Relaxed surfaces of PtSnSe (Pca21)

Miller indices refer to the conventional cell with roughly a = 6.3 Å, b = 6.3 Å, c = 6.3 Å. A slab's termination, or an adsorbate's site, needn't be the most stable one. Unless it was free, the lattice is the bulk crystal's, which may come from another functional.

A (010) slab (8 Pt, 8 Se and 8 Sn atoms), relaxed in r2SCAN+rVV10:
24
Lattice="6.2694 0 0 0 6.2933 0 0 0 25.2804" pbc="T T F"
Se 5.356 0.805 7.145
Se 2.221 2.342 7.145
Pt 3.102 0.106 7.984
Pt 6.237 3.04 7.984
Sn 3.838 3.919 8.568
Sn 0.703 5.521 8.568
Sn 3.992 0.794 10.33
Sn 0.858 2.352 10.33
Pt 3.2 3.191 11.063
Pt 0.066 6.249 11.063
Se 5.564 3.918 11.79
Se 2.429 5.522 11.79
Se 5.564 0.771 13.49
Se 2.429 2.376 13.49
Pt 3.2 0.045 14.217
Pt 0.066 3.102 14.217
Sn 3.992 3.941 14.951
Sn 0.858 5.499 14.951
Sn 3.838 0.773 16.713
Sn 0.703 2.374 16.713
Pt 3.102 3.253 17.296
Pt 6.237 6.187 17.296
Se 5.356 3.952 18.135
Se 2.221 5.488 18.135
